Relaxed structures from a DFT study of the Si-terminated fluorite CoSi2(111) / 11.4 N atoms per nm² / Si-terminated fluorite CoSi2(111) junction

They can include metastable forms and reference structures, such as a clean host or a free molecule. Learned potentials proposed many of the starting structures, and made any amorphous part.

The stack (Co44N7Si88), relaxed in r2SCAN under constraints:
139
Lattice="6.5102 0 0 -3.2551 9.3966 0 0 0 41" pbc="T T F"
Si 2.17 0 6.5
Si 5.425 1.879 6.5
Si 2.17 3.759 6.5
Si -1.085 5.638 6.5
Si 2.17 7.517 6.5
Co 0 0 7.267
Co 3.255 1.879 7.267
Co 0 3.759 7.267
Co 3.255 5.638 7.267
Co 0 7.517 7.267
Si 4.34 0 8.034
Si 1.085 1.879 8.034
Si 4.34 3.759 8.034
Si 1.085 5.638 8.034
Si -2.17 7.517 8.034
Si 0 0 9.569
Si 3.255 1.879 9.569
Si 0 3.759 9.569
Si 3.255 5.638 9.569
Si 0 7.517 9.569
Co 4.34 0 10.336
Co 1.085 1.879 10.336
Co 4.34 3.759 10.336
Co 1.085 5.638 10.336
Co -2.17 7.517 10.336
Si 2.17 0 11.103
Si 5.425 1.879 11.103
Si 2.17 3.759 11.103
Si -1.085 5.638 11.103
Si 2.17 7.517 11.103
Si 4.329 0.025 12.638
Si 1.09 1.855 12.647
Si 4.34 3.753 12.637
Si 1.082 5.641 12.629
Si -2.177 7.54 12.634
Co 5.434 1.877 13.42
Co 2.153 3.742 13.398
Co -1.086 5.655 13.392
Co 2.146 7.543 13.385
Co -1.076 9.394 13.465
Si 3.229 5.647 14.076
Si 6.506 0 14.192
Si 3.264 1.891 14.196
Si -0.002 3.758 14.174
Si 0.01 7.517 14.211
Si -0.999 5.647 15.612
Si 5.451 1.861 15.688
Si 2.156 3.778 15.676
Si 2.139 7.522 15.652
Si -1.013 9.364 15.741
Co 3.245 5.665 16.298
Co 3.315 1.936 16.524
Co -0.007 3.759 16.556
Co -3.246 9.372 16.576
Co 0.075 7.486 16.676
Si 1.135 1.886 17.003
Si 4.291 3.856 17.027
Si -2.255 7.471 17.011
Si 4.372 0.039 17.229
Si 1.206 5.544 17.365
Co -1.273 5.709 17.937
N 3.902 1.302 18.468
Si 0.439 0.095 18.744
Si 0.436 3.502 18.77
N 1.199 1.864 18.878
Si -0.381 7.483 18.941
N 1.445 4.875 19.045
N -1.33 8.872 19.392
Si 2.586 1.068 19.663
N -0.845 3.318 19.948
Si 4.7 4.928 19.942
N 5.838 0.268 20.03
Si 4.887 1.741 19.963
N 0.873 7.325 20.166
Si 1.577 5.708 20.575
Si 1.454 8.755 20.998
Co 3.508 1.367 21.635
Co 0.204 3.581 21.715
Co 3.467 5.402 21.72
Si 2.456 3.389 21.817
Si -0.879 5.405 22.477
Si 5.68 1.654 22.604
Si -0.91 9.091 22.612
Si 2.515 7.24 22.697
Co 1.351 5.298 23.126
Co 1.379 1.713 23.18
Co 4.424 3.451 23.195
Co 1.376 9.093 23.199
Co -1.886 7.241 23.302
Si 0.138 3.514 24.042
Si 0.281 7.192 24.008
Si -2.972 9.179 24.033
Si 3.505 1.561 24.086
Si 3.5 5.343 24.092
Si 1.328 1.619 25.524
Si 4.551 3.476 25.535
Si 1.327 5.358 25.51
Si -1.924 7.242 25.577
Si 1.334 9.108 25.552
Co 3.495 1.591 26.318
Co 0.226 3.492 26.274
Co 3.487 5.357 26.321
Co 0.257 7.226 26.291
Co -3.008 9.139 26.301
Si 5.67 1.614 27.076
Si 2.392 3.476 27.084
Si -0.844 5.362 27.08
Si 2.42 7.25 27.079
Si -0.839 9.107 27.07
Si 3.493 1.599 28.61
Si 0.237 3.478 28.61
Si 3.493 5.357 28.61
Si 0.237 7.237 28.61
Si -3.018 9.116 28.61
Co 5.663 1.599 29.377
Co 2.408 3.478 29.377
Co -0.848 5.357 29.377
Co 2.408 7.237 29.377
Co -0.848 9.116 29.377
Si 1.323 1.599 30.144
Si 4.578 3.478 30.144
Si 1.322 5.357 30.144
Si -1.933 7.237 30.144
Si 1.323 9.116 30.144
Si 5.663 1.599 31.679
Si 2.408 3.478 31.679
Si -0.848 5.357 31.679
Si 2.408 7.237 31.679
Si -0.848 9.116 31.679
Co 1.323 1.599 32.446
Co 4.578 3.478 32.446
Co 1.322 5.357 32.446
Co -1.933 7.237 32.446
Co 1.323 9.116 32.446
Si 3.493 1.599 33.213
Si 0.237 3.478 33.213
Si 3.493 5.357 33.213
Si 0.237 7.237 33.213
Si -3.018 9.116 33.213

The stack (Co44N7Si88), relaxed in r2SCAN under constraints:
139
Lattice="6.5102 0 0 -3.2551 9.3966 0 0 0 41" pbc="T T F"
Si 2.17 0 6.5
Si 5.425 1.879 6.5
Si 2.17 3.759 6.5
Si -1.085 5.638 6.5
Si 2.17 7.517 6.5
Co 0 0 7.267
Co 3.255 1.879 7.267
Co 0 3.759 7.267
Co 3.255 5.638 7.267
Co 0 7.517 7.267
Si 4.34 0 8.034
Si 1.085 1.879 8.034
Si 4.34 3.759 8.034
Si 1.085 5.638 8.034
Si -2.17 7.517 8.034
Si 0 0 9.569
Si 3.255 1.879 9.569
Si 0 3.759 9.569
Si 3.255 5.638 9.569
Si 0 7.517 9.569
Co 4.34 0 10.336
Co 1.085 1.879 10.336
Co 4.34 3.759 10.336
Co 1.085 5.638 10.336
Co -2.17 7.517 10.336
Si 2.17 0 11.103
Si 5.425 1.879 11.103
Si 2.17 3.759 11.103
Si -1.085 5.638 11.103
Si 2.17 7.517 11.103
Si 4.324 0.008 12.638
Si 4.345 3.741 12.638
Si 1.09 5.637 12.632
Si -2.172 7.536 12.633
Si 1.092 1.847 12.653
Co 5.428 1.85 13.418
Co 2.169 3.731 13.405
Co -1.089 5.649 13.376
Co 2.16 7.543 13.383
Co -1.072 9.383 13.478
Si -0.003 3.745 14.134
Si 3.228 5.64 14.104
Si 3.266 1.874 14.218
Si 0.015 7.503 14.209
Si -3.246 9.391 14.21
Si -1.083 5.643 15.59
Si 2.158 7.534 15.635
Si 5.453 1.828 15.698
Si 2.142 3.737 15.696
Si -1.002 9.355 15.765
Co -0.06 3.747 16.409
Co 3.155 5.662 16.354
Co 3.316 1.896 16.562
Co -3.202 9.364 16.614
Co 0.107 7.442 16.662
Si 4.292 3.841 17.033
Si -2.241 7.431 17.027
Si 1.107 1.95 17.101
Si 1.147 9.395 17.232
Si 1.115 5.329 17.486
Co -1.229 5.667 17.926
N 3.947 1.219 18.501
Si 0.491 0.018 18.77
Si -0.316 7.406 18.93
N 1.302 1.809 18.962
N 1.514 4.777 19.152
N -1.286 8.765 19.416
Si 2.668 0.924 19.707
Si 0.874 3.307 19.722
Si 4.756 4.872 19.916
Si 4.923 1.669 19.983
N -0.845 3.253 19.996
N 5.912 0.224 20.067
N 0.976 7.301 20.138
Si 1.795 5.793 20.55
Si 1.529 8.71 21.036
Co 3.563 1.246 21.681
Co 3.556 5.311 21.736
Co 0.223 3.362 21.802
Si 2.518 3.282 21.904
Si -0.806 5.283 22.527
Si 5.742 1.496 22.673
Si 2.576 7.127 22.748
Si -0.85 8.969 22.669
Co 1.412 5.174 23.119
Co 4.534 3.333 23.238
Co 1.438 8.969 23.244
Co 1.447 1.58 23.251
Co -1.83 7.116 23.358
Si 3.57 1.447 24.139
Si 0.232 3.39 24.122
Si 3.56 5.205 24.127
Si 0.342 7.064 24.052
Si -2.907 9.047 24.098
Si 1.396 5.223 25.545
Si 1.396 1.488 25.587
Si 4.618 3.345 25.585
Si -1.858 7.106 25.631
Si 1.399 8.975 25.606
Co 0.29 3.362 26.339
Co 0.326 7.087 26.336
Co 3.565 1.456 26.371
Co 3.548 5.222 26.365
Co -2.941 9.004 26.357
Si 5.736 1.477 27.131
Si 2.461 3.34 27.137
Si -0.783 5.23 27.134
Si 2.487 7.114 27.133
Si -0.768 8.967 27.124
Si 3.562 1.455 28.664
Si 0.306 3.334 28.664
Si 3.562 5.214 28.664
Si 0.306 7.093 28.664
Si -2.949 8.972 28.664
Co 5.732 1.455 29.431
Co 2.477 3.334 29.431
Co -0.779 5.214 29.431
Co 2.477 7.093 29.431
Co -0.779 8.972 29.431
Si 1.392 1.455 30.198
Si 4.647 3.334 30.198
Si 1.392 5.214 30.198
Si -1.864 7.093 30.198
Si 1.392 8.972 30.198
Si 5.732 1.455 31.733
Si 2.477 3.334 31.733
Si -0.779 5.214 31.733
Si 2.477 7.093 31.733
Si -0.779 8.972 31.733
Co 1.392 1.455 32.5
Co 4.647 3.334 32.5
Co 1.392 5.214 32.5
Co -1.864 7.093 32.5
Co 1.392 8.972 32.5
Si 3.562 1.455 33.267
Si 0.306 3.334 33.267
Si 3.562 5.214 33.267
Si 0.306 7.093 33.267
Si -2.949 8.972 33.267

The stack (Co44N7Si88), relaxed in r2SCAN under constraints:
139
Lattice="6.5102 0 0 -3.2551 9.3966 0 0 0 41" pbc="T T F"
Si 2.17 0 6.5
Si 5.425 1.879 6.5
Si 2.17 3.759 6.5
Si -1.085 5.638 6.5
Si 2.17 7.517 6.5
Co 0 0 7.267
Co 3.255 1.879 7.267
Co 0 3.759 7.267
Co 3.255 5.638 7.267
Co 0 7.517 7.267
Si 4.34 0 8.034
Si 1.085 1.879 8.034
Si 4.34 3.759 8.034
Si 1.085 5.638 8.034
Si -2.17 7.517 8.034
Si 0 0 9.569
Si 3.255 1.879 9.569
Si 0 3.759 9.569
Si 3.255 5.638 9.569
Si 0 7.517 9.569
Co 4.34 0 10.336
Co 1.085 1.879 10.336
Co 4.34 3.759 10.336
Co 1.085 5.638 10.336
Co -2.17 7.517 10.336
Si 2.17 0 11.103
Si 5.425 1.879 11.103
Si 2.17 3.759 11.103
Si -1.085 5.638 11.103
Si 2.17 7.517 11.103
Si 4.339 0.017 12.642
Si 1.089 1.868 12.64
Si 4.334 3.76 12.633
Si 1.087 5.635 12.632
Si -2.183 7.529 12.627
Co 5.437 1.892 13.419
Co 2.153 3.745 13.423
Co -1.09 5.656 13.387
Co 2.159 7.524 13.402
Co -1.085 9.391 13.432
Si 3.245 5.63 14.128
Si 6.5 0.009 14.168
Si 3.259 1.881 14.173
Si -0.007 3.778 14.188
Si 0.007 7.517 14.177
Si -1.024 5.666 15.606
Si 5.434 1.946 15.685
Si 2.167 3.793 15.702
Si 2.17 7.46 15.656
Si -1.075 9.367 15.688
Co 3.289 5.603 16.398
Co 3.295 1.834 16.472
Co 0.013 0.023 16.564
Co -0.059 3.84 16.589
Co 0.051 7.484 16.603
Si 1.12 9.347 16.935
Si 1.107 1.966 16.966
Si -2.287 7.512 17.05
Si 1.214 5.629 17.329
Si 4.28 3.725 17.372
Co -1.259 5.817 17.976
N 3.856 2.334 18.561
Si 0.477 0.32 18.724
N 1.145 2.104 18.837
Si 0.42 3.737 18.776
Si -0.337 7.733 18.883
N 1.461 5.09 19.045
N -1.182 9.237 19.269
Si 2.617 1.516 19.605
N 5.759 0.543 19.906
Si 4.923 2.097 20.013
Si -1.755 5.183 20.019
N -0.733 3.615 20.081
N 0.899 7.571 20.13
Si 1.623 5.966 20.55
Si 1.432 9.034 20.954
Co 3.524 1.636 21.639
Co 3.49 5.679 21.74
Co 0.269 3.858 21.781
Si 2.498 3.66 21.861
Si -0.852 5.679 22.519
Si 5.698 1.927 22.631
Si -0.89 9.356 22.615
Si 2.537 7.523 22.687
Co 1.399 1.966 23.198
Co 4.457 3.728 23.218
Co 1.381 5.589 23.157
Co 1.401 9.363 23.179
Co -1.865 7.514 23.314
Si 0.302 0.048 24.045
Si 0.308 7.474 24.021
Si 3.526 1.831 24.092
Si 0.172 3.784 24.073
Si 3.521 5.623 24.112
Si 1.35 1.888 25.54
Si 1.352 5.635 25.53
Si 4.575 3.75 25.554
Si -1.903 7.516 25.59
Si 1.356 9.38 25.552
Co 0.265 0.015 26.313
Co 3.52 1.861 26.326
Co 0.253 3.765 26.294
Co 3.512 5.63 26.34
Co 0.278 7.504 26.304
Si 5.692 1.886 27.092
Si 2.42 3.747 27.101
Si -0.818 5.637 27.096
Si 2.441 7.522 27.093
Si -0.819 9.382 27.084
Si 3.516 1.872 28.625
Si 0.261 3.751 28.625
Si 3.516 5.63 28.625
Si 0.261 7.51 28.625
Si -2.994 9.389 28.625
Co 5.686 1.872 29.392
Co 2.431 3.751 29.392
Co -0.824 5.63 29.392
Co 2.431 7.51 29.392
Co -0.824 9.389 29.392
Si 1.346 1.872 30.159
Si 4.601 3.751 30.159
Si 1.346 5.63 30.159
Si -1.909 7.51 30.159
Si 1.346 9.389 30.159
Si 5.686 1.872 31.694
Si 2.431 3.751 31.694
Si -0.824 5.63 31.694
Si 2.431 7.51 31.694
Si -0.824 9.389 31.694
Co 1.346 1.872 32.461
Co 4.601 3.751 32.461
Co 1.346 5.63 32.461
Co -1.909 7.51 32.461
Co 1.346 9.389 32.461
Si 3.516 1.872 33.228
Si 0.261 3.751 33.228
Si 3.516 5.63 33.228
Si 0.261 7.51 33.228
Si -2.994 9.389 33.228

The stack (Co44N7Si88), relaxed in r2SCAN under constraints:
139
Lattice="6.5102 0 0 -3.2551 9.3966 0 0 0 41" pbc="T T F"
Si 2.17 0 6.5
Si 5.425 1.879 6.5
Si 2.17 3.759 6.5
Si -1.085 5.638 6.5
Si 2.17 7.517 6.5
Co 0 0 7.267
Co 3.255 1.879 7.267
Co 0 3.759 7.267
Co 3.255 5.638 7.267
Co 0 7.517 7.267
Si 4.34 0 8.034
Si 1.085 1.879 8.034
Si 4.34 3.759 8.034
Si 1.085 5.638 8.034
Si -2.17 7.517 8.034
Si 0 0 9.569
Si 3.255 1.879 9.569
Si 0 3.759 9.569
Si 3.255 5.638 9.569
Si 0 7.517 9.569
Co 4.34 0 10.336
Co 1.085 1.879 10.336
Co 4.34 3.759 10.336
Co 1.085 5.638 10.336
Co -2.17 7.517 10.336
Si 2.17 0 11.103
Si 5.425 1.879 11.103
Si 2.17 3.759 11.103
Si -1.085 5.638 11.103
Si 2.17 7.517 11.103
Si 4.334 0.001 12.647
Si 1.092 1.882 12.64
Si 4.345 3.766 12.632
Si 1.081 5.645 12.643
Si -2.183 7.517 12.646
Co 5.431 1.881 13.396
Co 2.185 3.768 13.394
Co -1.091 5.646 13.422
Co 2.158 7.523 13.417
Co -1.092 9.388 13.401
Si 3.252 1.877 14.134
Si 0.018 3.766 14.107
Si 6.503 0.004 14.172
Si 3.245 5.648 14.172
Si -0.011 7.518 14.194
Si 2.162 0.004 15.682
Si 5.358 1.871 15.685
Si 2.143 3.774 15.689
Si -1.175 5.675 15.722
Si 2.158 7.507 15.705
Co -0.119 3.782 16.349
Co 0.006 0.013 16.507
Co 3.193 1.877 16.455
Co 3.179 5.635 16.527
Co -0.004 7.528 16.548
Si 1.068 1.993 17.054
Si 1.059 5.583 17.106
Si -2.243 7.544 17.135
Si 1.055 9.371 17.127
Co 4.45 3.776 17.512
Si -0.13 0.525 18.617
Si 3.636 2.011 18.568
Si -0.232 7.098 18.68
N 0.503 2.263 18.831
Si 3.612 5.419 18.776
N 4.682 0.533 18.95
N 0.515 5.418 18.912
N -2.026 6.977 18.917
Si -0.526 3.764 19.14
N 0.648 0.061 20.052
N 2.888 1.712 20.112
N -0.185 8.107 20.059
Co 3.711 3.68 20.22
Si 1.557 5.019 20.341
Si 3.849 0.188 20.522
Si 1.178 1.723 20.501
Si -1.924 7.922 20.515
Co 3.358 5.935 21.306
Co 0.057 3.642 21.4
Si -1.019 5.655 22.099
Si 5.416 1.92 22.25
Si 2.317 3.7 22.203
Si 2.18 7.592 22.201
Si 2.171 0.055 22.574
Co 4.367 0.055 22.714
Co 1.157 5.619 22.711
Co 1.116 1.923 22.922
Co 4.418 3.839 22.865
Co -2.129 7.568 22.867
Si 0.066 7.48 23.639
Si 6.481 0.04 23.7
Si 3.317 1.96 23.72
Si 3.287 5.669 23.714
Si 0.05 3.828 23.76
Si 4.362 0.033 25.189
Si 1.112 1.921 25.242
Si 4.382 3.81 25.202
Si 1.131 5.672 25.16
Si -2.141 7.556 25.204
Co 0.044 7.544 25.914
Co 0.018 0.033 25.954
Co 3.298 1.916 25.957
Co 0.036 3.814 25.974
Co 3.279 5.678 25.953
Si 2.203 0.025 26.723
Si 5.463 1.922 26.739
Si 2.211 3.795 26.739
Si -1.057 5.69 26.735
Si 2.199 7.552 26.736
Si 0.033 0.037 28.263
Si 3.288 1.916 28.263
Si 0.033 3.796 28.263
Si 3.288 5.675 28.263
Si 0.033 7.554 28.263
Co 2.203 0.037 29.03
Co 5.458 1.916 29.03
Co 2.203 3.796 29.03
Co -1.052 5.675 29.03
Co 2.203 7.554 29.03
Si 4.373 0.037 29.797
Si 1.118 1.916 29.797
Si 4.373 3.796 29.797
Si 1.118 5.675 29.797
Si -2.137 7.554 29.797
Si 2.203 0.037 31.332
Si 5.458 1.916 31.332
Si 2.203 3.796 31.332
Si -1.052 5.675 31.332
Si 2.203 7.554 31.332
Co 4.373 0.037 32.099
Co 1.118 1.916 32.099
Co 4.373 3.796 32.099
Co 1.118 5.675 32.099
Co -2.137 7.554 32.099
Si 0.033 0.037 32.866
Si 3.288 1.916 32.866
Si 0.033 3.796 32.866
Si 3.288 5.675 32.866
Si 0.033 7.554 32.866

The stack (Co44N7Si88), relaxed in r2SCAN under constraints:
139
Lattice="6.5102 0 0 -3.2551 9.3966 0 0 0 41" pbc="T T F"
Si 2.17 0 6.5
Si 5.425 1.879 6.5
Si 2.17 3.759 6.5
Si -1.085 5.638 6.5
Si 2.17 7.517 6.5
Co 0 0 7.267
Co 3.255 1.879 7.267
Co 0 3.759 7.267
Co 3.255 5.638 7.267
Co 0 7.517 7.267
Si 4.34 0 8.034
Si 1.085 1.879 8.034
Si 4.34 3.759 8.034
Si 1.085 5.638 8.034
Si -2.17 7.517 8.034
Si 0 0 9.569
Si 3.255 1.879 9.569
Si 0 3.759 9.569
Si 3.255 5.638 9.569
Si 0 7.517 9.569
Co 4.34 0 10.336
Co 1.085 1.879 10.336
Co 4.34 3.759 10.336
Co 1.085 5.638 10.336
Co -2.17 7.517 10.336
Si 2.17 0 11.103
Si 5.425 1.879 11.103
Si 2.17 3.759 11.103
Si -1.085 5.638 11.103
Si 2.17 7.517 11.103
Si 4.354 0.019 12.647
Si 1.096 1.88 12.643
Si 4.334 3.773 12.631
Si 1.084 5.641 12.63
Si -2.181 7.51 12.637
Co 5.441 1.917 13.429
Co 2.154 3.775 13.414
Co -1.069 5.642 13.404
Co 2.154 7.511 13.406
Co -1.081 9.38 13.396
Si 6.504 0.006 14.129
Si 3.248 1.886 14.11
Si 0.019 3.765 14.232
Si 3.251 5.64 14.155
Si 0.004 7.529 14.21
Si -1.004 5.622 15.604
Si 5.446 1.949 15.722
Si 2.168 3.797 15.713
Si 2.171 7.469 15.678
Si -1.124 9.391 15.677
Co 3.213 1.899 16.365
Co 3.329 5.636 16.433
Co 3.204 9.359 16.436
Co 0.019 7.524 16.635
Co 0.04 3.787 16.7
Si 4.277 0.126 17.038
Si 1.109 1.855 17.173
Si 1.193 5.634 17.212
Si -2.109 7.646 17.317
Si 4.226 3.536 17.472
Co -1.279 5.57 17.844
Si 6.318 0.037 18.607
Si 0.672 7.665 18.719
N 1.781 6.221 18.897
N 0.552 1.584 19.008
Si -0.205 3.468 18.998
N 1.378 9.318 19.144
Si 3.532 6.118 19.246
N -2.563 8.027 19.185
Co 4.295 3.995 19.671
N -0.115 7.129 20.129
N 3.24 2.398 20.262
Si 1.533 1.888 20.446
Si 1.055 5.815 20.55
Si 3.951 0.772 20.583
N 2.223 0.209 20.677
Si -1.581 7.868 20.682
Co 0.412 3.785 21.209
Co 3.459 5.84 21.477
Si 2.749 3.658 21.591
Si 5.679 2.102 22.301
Si 2.379 7.679 22.283
Si -0.883 5.738 22.367
Si 2.359 0.193 22.508
Co 4.606 0.199 22.725
Co 1.334 2.167 22.918
Co 4.563 3.939 22.938
Co 1.301 5.714 22.864
Co -1.949 7.67 22.916
Si 0.213 0.21 23.708
Si 3.502 2.081 23.717
Si 0.263 7.646 23.679
Si 0.195 3.94 23.805
Si 3.452 5.791 23.815
Si 4.572 0.169 25.193
Si 1.317 2.055 25.256
Si 4.564 3.923 25.262
Si 1.315 5.792 25.252
Si -1.95 7.675 25.262
Co 0.241 7.693 25.948
Co 0.224 0.169 25.973
Co 3.492 2.028 25.98
Co 0.222 3.927 26.035
Co 3.477 5.795 26.033
Si 2.399 0.158 26.765
Si 5.653 2.036 26.782
Si 2.398 3.907 26.786
Si -0.852 5.821 26.778
Si 2.397 7.693 26.778
Si 0.231 0.161 28.308
Si 3.487 2.04 28.308
Si 0.231 3.919 28.308
Si 3.487 5.799 28.308
Si 0.231 7.678 28.308
Co 2.402 0.161 29.075
Co 5.657 2.04 29.075
Co 2.402 3.919 29.075
Co -0.854 5.799 29.075
Co 2.402 7.678 29.075
Si 4.572 0.161 29.842
Si 1.316 2.04 29.842
Si 4.572 3.919 29.842
Si 1.316 5.799 29.842
Si -1.939 7.678 29.842
Si 2.402 0.161 31.376
Si 5.657 2.04 31.376
Si 2.402 3.919 31.376
Si -0.854 5.799 31.376
Si 2.402 7.678 31.376
Co 4.572 0.161 32.144
Co 1.316 2.04 32.144
Co 4.572 3.919 32.144
Co 1.316 5.799 32.144
Co -1.939 7.678 32.144
Si 0.231 0.161 32.911
Si 3.487 2.04 32.911
Si 0.231 3.919 32.911
Si 3.487 5.799 32.911
Si 0.231 7.678 32.911

The stack (Co44N7Si88), relaxed in r2SCAN under constraints:
139
Lattice="6.5102 0 0 -3.2551 9.3966 0 0 0 41" pbc="T T F"
Si 2.17 0 6.5
Si 5.425 1.879 6.5
Si 2.17 3.759 6.5
Si -1.085 5.638 6.5
Si 2.17 7.517 6.5
Co 0 0 7.267
Co 3.255 1.879 7.267
Co 0 3.759 7.267
Co 3.255 5.638 7.267
Co 0 7.517 7.267
Si 4.34 0 8.034
Si 1.085 1.879 8.034
Si 4.34 3.759 8.034
Si 1.085 5.638 8.034
Si -2.17 7.517 8.034
Si 0 0 9.569
Si 3.255 1.879 9.569
Si 0 3.759 9.569
Si 3.255 5.638 9.569
Si 0 7.517 9.569
Co 4.34 0 10.336
Co 1.085 1.879 10.336
Co 4.34 3.759 10.336
Co 1.085 5.638 10.336
Co -2.17 7.517 10.336
Si 2.17 0 11.103
Si 5.425 1.879 11.103
Si 2.17 3.759 11.103
Si -1.085 5.638 11.103
Si 2.17 7.517 11.103
Si 4.347 0.028 12.64
Si 1.091 1.876 12.646
Si 4.337 3.755 12.646
Si 1.081 5.631 12.629
Si -2.182 7.534 12.634
Co 2.183 0.004 13.425
Co 5.439 1.894 13.442
Co 2.157 3.752 13.421
Co -1.082 5.651 13.39
Co 2.14 7.524 13.379
Si 3.243 5.644 14.102
Si -3.25 9.389 14.15
Si 3.256 1.885 14.196
Si 0.002 3.769 14.202
Si -0.014 7.528 14.184
Si -1.042 5.667 15.633
Si 2.07 7.522 15.628
Si 2.185 0 15.722
Si 5.485 1.839 15.719
Si 2.191 3.787 15.705
Co 3.293 5.747 16.395
Co 3.32 1.944 16.496
Co 3.231 9.287 16.484
Co 0.058 3.784 16.609
Co -0.057 7.492 16.595
Si 4.345 3.816 16.979
Si 1.089 1.797 17.079
Si 1.143 5.673 17.124
Si 1.072 9.381 17.168
Co -1.207 5.582 18.046
N 3.813 1.193 18.404
Si 3.285 6.451 18.519
Si 3.449 8.787 18.711
N 1.209 1.968 18.821
Si 0.403 3.489 18.871
Si -0.431 7.467 18.891
N -1.428 8.809 19.334
Si 2.416 1.016 19.578
Si 4.792 1.575 19.853
N -1.017 3.155 19.896
N 5.75 0.129 19.979
Si 4.818 4.814 20.114
N 1.288 4.259 20.193
N 0.724 7.309 20.202
Si 1.854 5.934 20.322
Si 1.323 8.749 21.011
Si 2.374 3.495 21.52
Co 3.387 1.383 21.569
Co -0.012 3.649 21.595
Co 3.466 5.475 21.795
Si -0.901 5.478 22.523
Si 5.587 1.679 22.565
Si -1.015 9.152 22.591
Si 2.417 7.241 22.711
Co 1.313 1.835 23.129
Co 4.37 3.487 23.174
Co 1.309 5.211 23.192
Co 1.283 9.113 23.193
Co -1.959 7.305 23.33
Si 0.038 3.526 24.049
Si 0.216 7.206 24.017
Si -3.055 9.242 24.011
Si 3.432 1.598 24.059
Si 3.455 5.38 24.118
Si 1.248 1.66 25.502
Si 4.471 3.505 25.536
Si 1.254 5.373 25.534
Si 1.251 9.145 25.548
Si -2 7.283 25.593
Co 3.407 1.626 26.306
Co 0.133 3.511 26.292
Co 3.417 5.391 26.336
Co 0.187 7.256 26.294
Co -3.088 9.184 26.29
Si 5.578 1.64 27.078
Si 2.308 3.507 27.083
Si -0.916 5.395 27.084
Si 2.348 7.29 27.083
Si -0.917 9.14 27.068
Si 3.413 1.632 28.612
Si 0.158 3.511 28.612
Si 3.413 5.391 28.612
Si 0.158 7.27 28.612
Si -3.097 9.149 28.612
Co 5.583 1.632 29.379
Co 2.328 3.511 29.379
Co -0.927 5.391 29.379
Co 2.328 7.27 29.379
Co -0.927 9.149 29.379
Si 1.243 1.632 30.146
Si 4.498 3.511 30.146
Si 1.243 5.391 30.146
Si -2.012 7.27 30.146
Si 1.243 9.149 30.146
Si 5.583 1.632 31.681
Si 2.328 3.511 31.681
Si -0.927 5.391 31.681
Si 2.328 7.27 31.681
Si -0.927 9.149 31.681
Co 1.243 1.632 32.448
Co 4.498 3.511 32.448
Co 1.243 5.391 32.448
Co -2.012 7.27 32.448
Co 1.243 9.149 32.448
Si 3.413 1.632 33.215
Si 0.158 3.511 33.215
Si 3.413 5.391 33.215
Si 0.158 7.27 33.215
Si -3.097 9.149 33.215
